Relaxed structures: Fm-3m NaF(100) on Fm-3m Li2O(111)

7 cells of NaF(100) on 8 of Li2O(111), with [011] along [10-1]; the film is strained by +0.4% and −0.6% in the plane and +0.3% along its normal. The learned potential PET-MAD placed the film on the substrate, for up to three pairs of terminations. DFT then relaxed up to 6 Å on each side of the interface, with the rest of the substrate held and the rest of the film rigid, and the same atoms of each slab alone.

The interface (56 F, 112 Li, 56 Na and 56 O atoms), relaxed in r2SCAN+rVV10:
280
Lattice="3.2277 0 0 0 22.3624 0 0 0 50.4" pbc="T T F"
Li 0.002 1.861 7.639
Li 1.616 4.657 7.639
Li 0.002 7.452 7.639
Li 1.616 10.247 7.639
Li 0.002 13.042 7.639
Li 1.616 15.838 7.639
Li 0.002 18.633 7.639
Li 1.616 21.428 7.639
O 0.003 -0.001 8.266
O 1.616 2.794 8.266
O 0.003 5.589 8.266
O 1.616 8.385 8.266
O 0.003 11.18 8.266
O 1.616 13.975 8.266
O 0.003 16.771 8.266
O 1.616 19.566 8.266
Li 1.618 0.932 8.925
Li 0.004 3.727 8.925
Li 1.618 6.522 8.925
Li 0.004 9.318 8.925
Li 1.618 12.113 8.925
Li 0.004 14.908 8.925
Li 1.618 17.704 8.925
Li 0.004 20.499 8.925
Li 1.614 2.793 10.236
Li 0 5.588 10.236
Li 1.614 8.383 10.236
Li 0 11.179 10.236
Li 1.614 13.974 10.236
Li 0 16.769 10.236
Li 1.614 19.565 10.236
Li 0 22.36 10.236
O 1.619 0.931 10.894
O 0.005 3.727 10.894
O 1.619 6.522 10.894
O 0.005 9.317 10.894
O 1.619 12.112 10.894
O 0.005 14.908 10.894
O 1.619 17.703 10.894
O 0.005 20.498 10.894
Li 0.001 1.862 11.54
Li 1.615 4.657 11.54
Li 0.001 7.452 11.54
Li 1.615 10.248 11.54
Li 0.001 13.043 11.54
Li 1.615 15.838 11.54
Li 0.001 18.634 11.54
Li 1.615 21.429 11.54
Li 1.614 0.932 12.846
Li 0 3.727 12.846
Li 1.614 6.522 12.846
Li 0 9.318 12.846
Li 1.614 12.113 12.846
Li 0 14.908 12.846
Li 1.614 17.704 12.846
Li 0 20.499 12.846
O 0 1.863 13.505
O 1.614 4.659 13.505
O 0 7.454 13.505
O 1.614 10.249 13.505
O 0 13.045 13.505
O 1.614 15.84 13.505
O 0 18.635 13.505
O 1.614 21.431 13.505
Li 0 0 14.164
Li 1.614 2.795 14.164
Li 0 5.591 14.164
Li 1.614 8.386 14.164
Li 0 11.181 14.164
Li 1.614 13.976 14.164
Li 0 16.772 14.164
Li 1.614 19.567 14.164
Li 0 1.863 15.481
Li 1.614 4.659 15.481
Li 0 7.454 15.481
Li 1.614 10.249 15.481
Li 0 13.045 15.481
Li 1.614 15.84 15.481
Li 0 18.635 15.481
Li 1.614 21.431 15.481
O 0 0 16.14
O 1.614 2.795 16.14
O 0 5.591 16.14
O 1.614 8.386 16.14
O 0 11.181 16.14
O 1.614 13.976 16.14
O 0 16.772 16.14
O 1.614 19.567 16.14
Li 1.614 0.932 16.799
Li 0 3.727 16.799
Li 1.614 6.522 16.799
Li 0 9.318 16.799
Li 1.614 12.113 16.799
Li 0 14.908 16.799
Li 1.614 17.704 16.799
Li 0 20.499 16.799
Li 0 0 18.117
Li 1.614 2.795 18.117
Li 0 5.591 18.117
Li 1.614 8.386 18.117
Li 0 11.181 18.117
Li 1.614 13.976 18.117
Li 0 16.772 18.117
Li 1.614 19.567 18.117
O 1.614 0.932 18.775
O 0 3.727 18.775
O 1.614 6.522 18.775
O 0 9.318 18.775
O 1.614 12.113 18.775
O 0 14.908 18.775
O 1.614 17.704 18.775
O 0 20.499 18.775
Li 0 1.863 19.434
Li 1.614 4.659 19.434
Li 0 7.454 19.434
Li 1.614 10.249 19.434
Li 0 13.045 19.434
Li 1.614 15.84 19.434
Li 0 18.635 19.434
Li 1.614 21.431 19.434
Li 1.614 0.944 20.689
Li 0.003 3.734 20.725
Li 1.615 17.695 20.739
Li 3.221 20.493 20.698
Li 1.614 6.514 20.776
Li 0.003 9.313 20.802
Li 1.615 12.122 20.803
Li 0 14.908 20.778
O 0.006 1.858 21.331
O 1.609 21.43 21.32
O 1.612 4.637 21.399
O 1.617 15.867 21.444
O 3.221 18.643 21.381
O 0.004 7.43 21.451
O 1.615 10.248 21.469
O 0.002 13.066 21.467
Li 3.226 0.008 21.93
Li 1.623 2.779 21.993
Li 1.597 19.58 21.992
Li 3.224 5.542 22.097
Li 1.62 8.352 22.143
Li 0.004 11.189 22.15
Li 1.612 14.022 22.143
Li 0.01 16.792 22.079
Li 3.224 1.827 23.243
Li 1.631 21.462 23.202
Li 3.163 18.678 23.319
Li 1.634 4.544 23.392
Li 3.204 7.36 23.464
Li 1.654 10.238 23.482
Li 3.187 13.107 23.48
Li 1.665 15.966 23.465
O 3.196 0.012 23.85
O 1.669 2.673 23.943
O 1.64 19.697 23.945
O 3.171 5.424 24.094
O 1.68 8.279 24.145
O 1.671 14.066 24.149
O 3.187 16.925 24.116
O 3.175 11.174 24.16
Li 1.553 0.845 24.445
Li 0.064 20.618 24.426
Li 0.121 3.485 24.678
Li 1.435 18.005 24.749
Li 1.473 6.331 24.778
Li 0.166 9.251 24.793
Li 1.449 12.189 24.805
Li 0.177 15.105 24.788
F 0.908 18.668 26.727
Na 2.477 1.305 26.794
F 0.727 2.986 26.761
Na 2.432 4.609 26.774
F 0.9 6.194 26.787
Na 2.421 7.763 26.759
F 0.764 9.308 26.785
Na 2.477 10.853 26.752
F 0.887 12.389 26.777
Na 2.406 13.934 26.764
F 0.798 15.484 26.769
Na 2.538 17.07 26.756
Na 2.405 20.361 26.779
F 0.871 22.018 26.803
Na 0.829 2.901 29.047
F 2.464 17.178 29.044
Na 0.851 18.773 29.038
F 2.462 20.385 29.04
F 2.447 1.28 29.053
F 2.442 4.502 29.058
Na 0.832 6.103 29.066
F 2.447 7.686 29.067
Na 0.832 9.268 29.068
F 2.45 10.846 29.067
Na 0.839 12.418 29.069
F 2.454 14.001 29.064
Na 0.845 15.58 29.061
Na 0.841 22.018 29.056
Na 2.452 1.264 31.341
F 0.837 2.863 31.341
Na 2.45 4.465 31.346
F 0.843 15.622 31.347
Na 2.457 17.215 31.343
F 0.844 18.814 31.335
Na 2.457 20.413 31.338
F 0.841 22.017 31.338
F 0.836 6.061 31.352
Na 2.451 7.658 31.353
F 0.838 9.25 31.356
Na 2.452 10.841 31.354
F 0.84 12.435 31.355
Na 2.455 14.024 31.352
F 2.454 1.256 33.638
Na 0.84 2.853 33.638
F 2.454 4.451 33.638
Na 0.84 6.048 33.638
F 2.454 7.645 33.638
Na 0.84 9.243 33.638
F 2.454 10.84 33.638
Na 0.84 12.437 33.638
F 2.454 14.035 33.638
Na 0.84 15.632 33.638
F 2.454 17.229 33.638
Na 0.84 18.827 33.638
F 2.454 20.424 33.638
Na 0.84 22.021 33.638
Na 2.454 1.256 35.917
F 0.84 2.853 35.917
Na 2.454 4.451 35.917
F 0.84 6.048 35.917
Na 2.454 7.645 35.917
F 0.84 9.243 35.917
Na 2.454 10.84 35.917
F 0.84 12.437 35.917
Na 2.454 14.035 35.917
F 0.84 15.632 35.917
Na 2.454 17.229 35.917
F 0.84 18.827 35.917
Na 2.454 20.424 35.917
F 0.84 22.021 35.917
F 2.454 1.256 38.197
Na 0.84 2.853 38.197
F 2.454 4.451 38.197
Na 0.84 6.048 38.197
F 2.454 7.645 38.197
Na 0.84 9.243 38.197
F 2.454 10.84 38.197
Na 0.84 12.437 38.197
F 2.454 14.035 38.197
Na 0.84 15.632 38.197
F 2.454 17.229 38.197
Na 0.84 18.827 38.197
F 2.454 20.424 38.197
Na 0.84 22.021 38.197
Na 2.459 1.259 40.492
F 0.847 2.857 40.486
Na 2.459 4.454 40.492
F 0.847 6.052 40.486
Na 2.459 7.649 40.492
F 0.847 9.246 40.486
Na 2.459 10.843 40.492
F 0.847 12.441 40.486
Na 2.459 14.038 40.492
F 0.847 15.636 40.486
Na 2.459 17.232 40.492
F 0.847 18.83 40.486
Na 2.459 20.427 40.492
F 0.847 22.025 40.486
F 2.456 1.254 42.803
Na 0.84 2.851 42.767
F 2.456 4.449 42.803
Na 0.84 6.045 42.767
F 2.456 7.644 42.803
Na 0.84 9.24 42.767
F 2.456 10.838 42.803
Na 0.84 12.435 42.767
F 2.456 14.033 42.803
Na 0.84 15.629 42.767
F 2.456 17.228 42.803
Na 0.84 18.824 42.767
F 2.456 20.422 42.803
Na 0.84 22.019 42.767

The strained slab of Fm-3m NaF(100) alone (56 F and 56 Na atoms), relaxed in r2SCAN+rVV10:
112
Lattice="3.2277 0 0 0 22.3624 0 0 0 30.24" pbc="T T F"
Na 2.458 1.255 7.119
F 0.845 2.852 7.103
Na 2.457 4.45 7.12
F 0.842 6.047 7.105
Na 2.456 7.645 7.122
F 0.844 9.242 7.105
Na 2.457 10.839 7.122
F 0.843 12.435 7.106
Na 2.457 14.031 7.122
F 0.845 15.63 7.104
Na 2.46 17.227 7.119
F 0.844 18.825 7.103
Na 2.458 20.422 7.119
F 0.843 22.02 7.103
F 2.457 1.255 9.405
Na 0.841 2.851 9.401
F 2.457 4.449 9.406
Na 0.842 6.046 9.402
F 2.457 7.644 9.406
Na 0.844 9.241 9.403
F 2.458 10.839 9.407
Na 0.845 12.437 9.406
F 2.458 14.034 9.407
Na 0.842 15.632 9.402
F 2.457 17.229 9.405
Na 0.843 18.826 9.401
F 2.457 20.424 9.405
Na 0.843 22.02 9.401
Na 2.458 1.255 11.697
F 0.844 2.853 11.697
Na 2.458 4.449 11.698
F 0.844 6.047 11.697
Na 2.457 7.644 11.698
F 0.844 9.242 11.697
Na 2.456 10.84 11.698
F 0.844 12.438 11.698
Na 2.457 14.036 11.698
F 0.844 15.633 11.697
Na 2.457 17.231 11.697
F 0.844 18.827 11.697
Na 2.457 20.425 11.697
F 0.844 22.021 11.697
F 2.458 1.257 13.988
Na 0.844 2.854 13.988
F 2.458 4.452 13.988
Na 0.844 6.049 13.988
F 2.458 7.646 13.988
Na 0.844 9.244 13.988
F 2.458 10.841 13.988
Na 0.844 12.438 13.988
F 2.458 14.035 13.988
Na 0.844 15.633 13.988
F 2.458 17.23 13.988
Na 0.844 18.828 13.988
F 2.458 20.425 13.988
Na 0.844 22.022 13.988
Na 2.458 1.257 16.267
F 0.844 2.854 16.267
Na 2.458 4.452 16.267
F 0.844 6.049 16.267
Na 2.458 7.646 16.267
F 0.844 9.244 16.267
Na 2.458 10.841 16.267
F 0.844 12.438 16.267
Na 2.458 14.035 16.267
F 0.844 15.633 16.267
Na 2.458 17.23 16.267
F 0.844 18.828 16.267
Na 2.458 20.425 16.267
F 0.844 22.022 16.267
F 2.458 1.257 18.547
Na 0.844 2.854 18.547
F 2.458 4.452 18.547
Na 0.844 6.049 18.547
F 2.458 7.646 18.547
Na 0.844 9.244 18.547
F 2.458 10.841 18.547
Na 0.844 12.438 18.547
F 2.458 14.035 18.547
Na 0.844 15.633 18.547
F 2.458 17.23 18.547
Na 0.844 18.828 18.547
F 2.458 20.425 18.547
Na 0.844 22.022 18.547
Na 2.464 1.26 20.842
F 0.851 2.858 20.836
Na 2.464 4.455 20.842
F 0.851 6.053 20.836
Na 2.464 7.649 20.842
F 0.851 9.247 20.836
Na 2.464 10.844 20.842
F 0.851 12.442 20.836
Na 2.464 14.039 20.842
F 0.851 15.636 20.836
Na 2.464 17.233 20.842
F 0.851 18.831 20.836
Na 2.464 20.428 20.842
F 0.851 22.026 20.836
Na 0.845 2.852 23.117
Na 0.845 6.046 23.117
Na 0.845 9.241 23.117
Na 0.845 12.436 23.117
Na 0.845 15.63 23.117
Na 0.845 18.825 23.117
Na 0.845 22.019 23.117
F 2.46 1.255 23.153
F 2.46 4.45 23.153
F 2.46 7.644 23.153
F 2.46 10.839 23.153
F 2.46 14.034 23.153
F 2.46 17.228 23.153
F 2.46 20.423 23.153
